Relaxed structures: Pm-3m TiIr3(100) on P-4m2 InGaAs2(001) [zincblende (100)]

5 cells of TiIr3(100) on 4 of InGaAs2(001), with [02-1] along [010]; the film is strained by −3.9% and −3.9% in the plane and +3.1% along its normal. The learned potential PET-MAD placed the film on the substrate, for up to three pairs of terminations. DFT then relaxed up to 6 Å on each side of the interface, with the rest of the substrate held and the rest of the film rigid, and the same atoms of each slab alone.

The interface (32 As, 16 Ga, 16 In, 45 Ir and 15 Ti atoms), relaxed in r2SCAN+rVV10:
124
Lattice="0 8.2574 0 -8.2574 0 0 0 0 46.08" pbc="T T F"
As -2.068 0.227 6.549
Ga -6.193 2.06 6.518
As -6.197 4.356 6.549
Ga -2.064 6.188 6.518
As -2.066 3.893 6.55
As -6.195 8.022 6.55
In -4.131 4.124 8.237
In -0.003 4.122 8.24
In -4.131 8.251 8.24
In -0.003 8.253 8.237
As -4.124 2.06 9.858
As -0.003 2.058 9.858
As -8.253 6.189 9.858
As -4.132 6.186 9.858
Ga -6.193 2.064 11.211
Ga -2.064 2.064 11.211
Ga -6.193 6.193 11.211
Ga -2.064 6.193 11.211
As -6.193 0 12.574
As -2.064 0 12.574
As -6.193 4.129 12.574
As -2.064 4.129 12.574
In -4.129 0 14.176
In 0 0 14.176
In -4.129 4.129 14.176
In 0 4.129 14.176
As -4.129 2.064 15.778
As 0 2.064 15.778
As -4.129 6.193 15.778
As 0 6.193 15.778
Ga -6.193 2.064 17.14
Ga -2.064 2.064 17.14
Ga -6.193 6.193 17.14
Ga -2.064 6.193 17.14
As -6.193 0 18.503
As -2.064 0 18.503
As -6.193 4.129 18.503
As -2.064 4.129 18.503
In -4.129 0 20.105
In 0 0 20.105
In -4.129 4.129 20.105
In 0 4.129 20.105
As -4.129 2.064 21.707
As 0 2.064 21.707
As -4.129 6.193 21.707
As 0 6.193 21.707
Ga -6.193 2.064 23.069
Ga -2.064 2.064 23.069
Ga -6.193 6.193 23.069
Ga -2.064 6.193 23.069
As -6.268 0.029 24.428
As -6.103 4.098 24.421
As -2.065 8.231 24.393
As -2.054 4.158 24.503
In -4.172 0.265 25.937
In -8.162 4.078 26.036
In -0.058 8.027 26.092
In -4.106 4.075 26.22
As -4.735 6.401 27.535
As -0.575 1.95 27.579
Ga -3.204 1.824 27.819
Ga -7.533 5.978 27.787
As -5.941 2.565 27.991
As -1.99 6.725 27.969
Ir -7.535 1.808 29.73
Ir -4.214 3.356 29.706
Ir -0.955 5.185 29.703
Ir -5.931 6.726 29.672
Ir -2.582 0.138 29.759
Ti -5.066 0.877 29.814
Ti -1.708 2.693 29.841
Ti -0.101 7.647 29.837
Ti -6.714 4.271 29.853
Ti -3.483 5.846 29.857
Ir -6.719 0.139 31.733
Ir -0.947 0.975 31.734
Ir -5.886 2.61 31.715
Ir -0.101 3.458 31.732
Ir -2.589 4.267 31.734
Ir -5.076 5.086 31.728
Ir -7.55 5.931 31.729
Ir -4.239 7.565 31.726
Ir -3.418 1.792 31.754
Ir -1.764 6.746 31.762
Ir -2.593 0.139 33.748
Ir -7.545 1.794 33.74
Ir -4.242 3.451 33.747
Ir -0.935 5.09 33.746
Ir -5.891 6.747 33.736
Ti -5.066 0.975 33.754
Ti -1.767 2.615 33.754
Ti -6.717 4.268 33.757
Ti -3.412 5.923 33.757
Ti -0.113 7.569 33.751
Ir -6.718 0.141 35.735
Ir -0.937 0.966 35.737
Ir -3.415 1.792 35.735
Ir -5.891 2.618 35.737
Ir -0.112 3.444 35.735
Ir -2.589 4.269 35.737
Ir -5.066 5.096 35.735
Ir -7.543 5.92 35.737
Ir -1.763 6.747 35.735
Ir -4.24 7.572 35.737
Ir -2.589 0.14 37.728
Ti -5.067 0.966 37.675
Ir -7.544 1.791 37.728
Ti -1.764 2.618 37.675
Ir -4.241 3.443 37.728
Ti -6.718 4.269 37.675
Ir -0.938 5.094 37.728
Ti -3.415 5.92 37.675
Ir -5.892 6.746 37.728
Ti -0.112 7.572 37.675
Ir -6.718 0.138 39.622
Ir -0.936 0.963 39.622
Ir -3.415 1.79 39.622
Ir -5.891 2.615 39.622
Ir -0.112 3.441 39.622
Ir -2.588 4.266 39.622
Ir -5.066 5.093 39.622
Ir -7.542 5.918 39.622
Ir -1.764 6.744 39.622
Ir -4.239 7.569 39.622

The strained slab of Pm-3m TiIr3(100) alone (45 Ir and 15 Ti atoms), relaxed in r2SCAN+rVV10:
60
Lattice="0 8.2574 0 -8.2574 0 0 0 0 23.04" pbc="T T F"
Ir -2.593 0.139 6.563
Ti -5.07 0.965 6.642
Ir -7.548 1.791 6.563
Ti -1.768 2.616 6.642
Ir -4.245 3.442 6.563
Ti -6.722 4.268 6.642
Ir -0.942 5.093 6.563
Ti -3.419 5.919 6.642
Ir -5.896 6.745 6.563
Ti -0.116 7.571 6.642
Ir -6.722 0.139 8.555
Ir -0.942 0.965 8.555
Ir -3.419 1.791 8.555
Ir -5.896 2.616 8.555
Ir -0.116 3.442 8.555
Ir -2.593 4.268 8.555
Ir -5.07 5.094 8.555
Ir -7.547 5.919 8.555
Ir -1.767 6.745 8.555
Ir -4.244 7.571 8.555
Ir -2.593 0.139 10.545
Ir -7.548 1.791 10.545
Ir -4.245 3.442 10.545
Ir -0.942 5.094 10.545
Ir -5.896 6.745 10.545
Ti -5.07 0.965 10.558
Ti -1.767 2.616 10.558
Ti -6.722 4.268 10.559
Ti -3.419 5.919 10.558
Ti -0.116 7.571 10.558
Ir -6.722 0.14 12.54
Ir -0.941 0.965 12.542
Ir -3.419 1.791 12.54
Ir -5.896 2.616 12.542
Ir -0.116 3.443 12.54
Ir -2.593 4.268 12.542
Ir -5.071 5.094 12.54
Ir -7.547 5.919 12.542
Ir -1.768 6.746 12.54
Ir -4.244 7.571 12.542
Ir -2.594 0.138 14.533
Ti -5.071 0.965 14.48
Ir -7.548 1.79 14.533
Ti -1.768 2.616 14.48
Ir -4.245 3.441 14.533
Ti -6.722 4.268 14.48
Ir -0.942 5.093 14.533
Ti -3.419 5.919 14.48
Ir -5.896 6.744 14.533
Ti -0.117 7.571 14.48
Ir -6.722 0.137 16.428
Ir -0.94 0.962 16.427
Ir -3.419 1.788 16.428
Ir -5.895 2.613 16.427
Ir -0.116 3.44 16.428
Ir -2.592 4.265 16.427
Ir -5.071 5.091 16.428
Ir -7.546 5.916 16.427
Ir -1.768 6.743 16.428
Ir -4.243 7.568 16.427

The interface (32 As, 16 Ga, 16 In, 45 Ir and 15 Ti atoms), relaxed in r2SCAN+rVV10:
124
Lattice="0 8.2574 0 -8.2574 0 0 0 0 46.08" pbc="T T F"
Ga -6.193 2.06 6.537
Ga -2.064 6.188 6.537
As -2.068 0.227 6.568
As -2.066 3.893 6.569
As -6.197 4.356 6.568
As -6.195 8.022 6.569
In -4.131 4.124 8.257
In -0.003 4.122 8.26
In -4.131 8.251 8.26
In -0.003 8.253 8.257
As -4.124 2.06 9.878
As -0.003 2.058 9.877
As -8.253 6.189 9.878
As -4.132 6.186 9.877
Ga -6.193 2.064 11.231
Ga -2.064 2.064 11.231
Ga -6.193 6.193 11.231
Ga -2.064 6.193 11.231
As -6.193 0 12.594
As -2.064 0 12.594
As -6.193 4.129 12.594
As -2.064 4.129 12.594
In -4.129 0 14.195
In 0 0 14.195
In -4.129 4.129 14.195
In 0 4.129 14.195
As -4.129 2.064 15.797
As 0 2.064 15.797
As -4.129 6.193 15.797
As 0 6.193 15.797
Ga -6.193 2.064 17.16
Ga -2.064 2.064 17.16
Ga -6.193 6.193 17.16
Ga -2.064 6.193 17.16
As -6.193 0 18.523
As -2.064 0 18.523
As -6.193 4.129 18.523
As -2.064 4.129 18.523
In -4.129 0 20.124
In 0 0 20.124
In -4.129 4.129 20.124
In 0 4.129 20.124
As -4.129 2.064 21.726
As 0 2.064 21.726
As -4.129 6.193 21.726
As 0 6.193 21.726
Ga -6.193 2.064 23.089
Ga -2.064 2.064 23.089
Ga -6.193 6.193 23.089
Ga -2.064 6.193 23.089
As -6.261 0.029 24.43
As -2.08 4.151 24.431
As -6.151 4.104 24.506
As -2.053 8.223 24.456
In -4.165 8.091 25.982
In -0.034 0.246 26.137
In -0.01 4.104 26.055
In -4.075 4.213 26.183
As -3.545 1.922 27.557
As -7.684 6.272 27.594
Ga -0.84 2.302 27.834
Ga -4.945 6.402 27.884
As -2.264 5.665 28.024
As -6.397 1.533 28.086
Ir -8.162 0.661 29.702
Ir -2.364 1.468 29.716
Ir -4.796 2.378 29.703
Ir -7.327 3.167 29.687
Ir -1.545 3.965 29.718
Ir -4.031 4.797 29.712
Ir -6.504 5.59 29.719
Ir -0.692 6.468 29.72
Ir -3.209 7.294 29.691
Ir -5.672 8.105 29.721
Ir -2.385 5.629 31.645
Ir -4.033 0.686 31.654
Ti -6.507 1.507 31.668
Ir -0.694 2.308 31.65
Ti -3.147 3.141 31.683
Ir -5.672 3.971 31.659
Ti -8.177 4.822 31.674
Ti -4.821 6.431 31.678
Ir -7.29 7.275 31.658
Ti -1.551 8.101 31.689
Ir -8.141 0.67 33.668
Ir -2.363 1.499 33.662
Ir -4.839 2.323 33.675
Ir -7.316 3.147 33.668
Ir -1.538 3.977 33.657
Ir -4.02 4.801 33.672
Ir -6.493 5.626 33.669
Ir -0.711 6.454 33.658
Ir -3.192 7.278 33.656
Ir -5.668 8.106 33.669
Ti -6.493 1.499 35.617
Ti -3.19 3.15 35.617
Ti -8.144 4.802 35.617
Ti -4.842 6.453 35.617
Ti -1.538 8.105 35.617
Ir -4.016 0.672 35.676
Ir -0.713 2.323 35.676
Ir -5.667 3.975 35.676
Ir -2.364 5.626 35.676
Ir -7.318 7.277 35.676
Ir -8.143 0.671 37.636
Ir -2.361 1.497 37.639
Ir -4.84 2.323 37.636
Ir -7.316 3.148 37.639
Ir -1.537 3.974 37.636
Ir -4.013 4.8 37.639
Ir -6.491 5.626 37.636
Ir -0.71 6.451 37.639
Ir -3.188 7.277 37.636
Ir -5.664 8.103 37.639
Ti -6.492 1.498 39.502
Ti -3.189 3.15 39.502
Ti -8.143 4.801 39.502
Ti -4.84 6.452 39.502
Ti -1.537 8.104 39.502
Ir -4.013 0.671 39.616
Ir -0.71 2.323 39.616
Ir -5.664 3.974 39.616
Ir -2.361 5.626 39.616
Ir -7.315 7.277 39.616

The strained slab of Pm-3m TiIr3(100) alone (45 Ir and 15 Ti atoms), relaxed in r2SCAN+rVV10:
60
Lattice="0 8.2574 0 -8.2574 0 0 0 0 23.04" pbc="T T F"
Ir -8.128 0.67 6.566
Ir -2.347 1.495 6.566
Ir -4.825 2.321 6.566
Ir -7.302 3.147 6.566
Ir -1.522 3.973 6.566
Ir -3.999 4.798 6.566
Ir -6.476 5.624 6.566
Ir -0.696 6.45 6.566
Ir -3.173 7.276 6.566
Ir -5.65 8.101 6.566
Ti -6.476 1.495 8.45
Ti -3.173 3.147 8.45
Ti -8.128 4.798 8.45
Ti -4.825 6.45 8.45
Ti -1.522 8.101 8.45
Ir -3.999 0.67 8.487
Ir -0.696 2.321 8.487
Ir -5.65 3.973 8.487
Ir -2.347 5.624 8.487
Ir -7.302 7.276 8.487
Ir -8.128 0.67 10.479
Ir -2.348 1.495 10.48
Ir -4.825 2.321 10.479
Ir -7.302 3.147 10.48
Ir -1.522 3.973 10.479
Ir -3.999 4.798 10.48
Ir -6.476 5.624 10.479
Ir -0.696 6.45 10.48
Ir -3.173 7.276 10.479
Ir -5.651 8.101 10.48
Ti -6.477 1.496 12.43
Ti -3.174 3.148 12.43
Ti -8.128 4.799 12.43
Ti -4.825 6.451 12.43
Ti -1.522 8.102 12.43
Ir -3.999 0.669 12.489
Ir -0.696 2.321 12.489
Ir -5.651 3.972 12.489
Ir -2.348 5.624 12.489
Ir -7.302 7.275 12.489
Ir -8.127 0.669 14.449
Ir -4.824 2.321 14.449
Ir -1.521 3.972 14.449
Ir -6.475 5.623 14.449
Ir -3.172 7.275 14.449
Ir -2.345 1.495 14.452
Ir -7.299 3.146 14.452
Ir -3.996 4.798 14.452
Ir -0.693 6.449 14.452
Ir -5.648 8.101 14.452
Ti -6.475 1.496 16.315
Ti -3.172 3.147 16.315
Ti -8.127 4.799 16.315
Ti -4.824 6.45 16.315
Ti -1.521 8.102 16.315
Ir -3.996 0.669 16.428
Ir -0.693 2.32 16.428
Ir -5.648 3.972 16.428
Ir -2.345 5.623 16.428
Ir -7.299 7.275 16.428

The interface (32 As, 16 Ga, 16 In, 45 Ir and 15 Ti atoms), relaxed in r2SCAN+rVV10:
124
Lattice="0 8.2574 0 -8.2574 0 0 0 0 48" pbc="T T F"
In 0 0.005 7.46
In -4.129 4.133 7.46
As -4.127 1.664 7.711
As 0.001 2.473 7.709
As -8.255 5.793 7.711
As -4.128 6.602 7.709
Ga -6.194 2.063 9.161
Ga -2.065 2.064 9.16
Ga -6.193 6.193 9.16
Ga -2.065 6.191 9.161
As -6.18 4.128 10.556
As -2.076 4.127 10.558
As -6.205 8.255 10.558
As -2.051 8.256 10.556
In -4.129 0 12.155
In 0 0 12.155
In -4.129 4.129 12.155
In 0 4.129 12.155
As -4.129 2.064 13.757
As 0 2.064 13.757
As -4.129 6.193 13.757
As 0 6.193 13.757
Ga -6.193 2.064 15.119
Ga -2.064 2.064 15.119
Ga -6.193 6.193 15.119
Ga -2.064 6.193 15.119
As -6.193 0 16.482
As -2.064 0 16.482
As -6.193 4.129 16.482
As -2.064 4.129 16.482
In -4.129 0 18.084
In 0 0 18.084
In -4.129 4.129 18.084
In 0 4.129 18.084
As -4.129 2.064 19.686
As 0 2.064 19.686
As -4.129 6.193 19.686
As 0 6.193 19.686
Ga -6.193 2.064 21.048
Ga -2.064 2.064 21.048
Ga -6.193 6.193 21.048
Ga -2.064 6.193 21.048
As -6.193 0 22.411
As -2.064 0 22.411
As -6.193 4.129 22.411
As -2.064 4.129 22.411
In -4.129 0 24.013
In 0 0 24.013
In -4.129 4.129 24.013
In 0 4.129 24.013
As -0.033 2.035 25.582
As -4.223 2.105 25.627
As -4.111 6.166 25.572
As -0.041 6.225 25.689
Ga -2.137 2.184 26.92
Ga -6.162 6.076 26.971
Ga -6.295 2.031 27.074
Ga -2.157 6.341 27.116
As -2.514 0.229 28.468
As -6.592 4.101 28.471
In -5.418 8.08 28.512
In -1.122 3.984 28.557
As -8.103 0.662 28.981
As -3.786 4.873 28.981
Ir -3.771 0.641 30.624
Ir -5.395 3.982 30.681
Ir -2.092 5.548 30.738
Ir -7.093 7.353 30.718
Ti -6.21 1.546 30.833
Ir -0.45 2.295 30.761
Ti -2.933 3.068 30.816
Ti -7.836 4.841 30.798
Ti -4.597 6.462 30.866
Ti -1.345 8.017 30.862
Ir -2.112 1.484 32.719
Ir -4.586 2.308 32.709
Ir -7.064 3.148 32.719
Ir -1.282 3.964 32.742
Ir -3.758 4.777 32.715
Ir -6.229 5.622 32.715
Ir -0.448 6.433 32.731
Ir -2.942 7.261 32.729
Ir -5.415 8.104 32.728
Ir -7.889 0.662 32.764
Ir -3.759 0.661 34.731
Ti -6.236 1.484 34.745
Ir -0.459 2.311 34.736
Ti -2.932 3.144 34.745
Ir -5.411 3.961 34.73
Ti -7.89 4.785 34.748
Ir -2.107 5.619 34.74
Ti -4.582 6.436 34.748
Ir -7.055 7.262 34.739
Ti -1.278 8.092 34.748
Ir -7.887 0.66 36.726
Ir -2.106 1.486 36.728
Ir -4.584 2.312 36.726
Ir -7.06 3.137 36.728
Ir -1.281 3.963 36.726
Ir -3.757 4.789 36.728
Ir -6.235 5.615 36.726
Ir -0.455 6.44 36.728
Ir -2.932 7.266 36.726
Ir -5.409 8.091 36.728
Ir -3.758 0.659 38.719
Ti -6.236 1.486 38.666
Ir -0.455 2.311 38.719
Ti -2.933 3.137 38.666
Ir -5.41 3.962 38.719
Ti -7.887 4.788 38.666
Ir -2.107 5.614 38.719
Ti -4.584 6.44 38.666
Ir -7.061 7.265 38.719
Ti -1.281 8.091 38.666
Ir -7.887 0.658 40.614
Ir -2.105 1.483 40.613
Ir -4.584 2.309 40.614
Ir -7.059 3.134 40.613
Ir -1.281 3.961 40.614
Ir -3.757 4.785 40.613
Ir -6.235 5.612 40.614
Ir -0.454 6.437 40.613
Ir -2.932 7.263 40.614
Ir -5.408 8.088 40.613
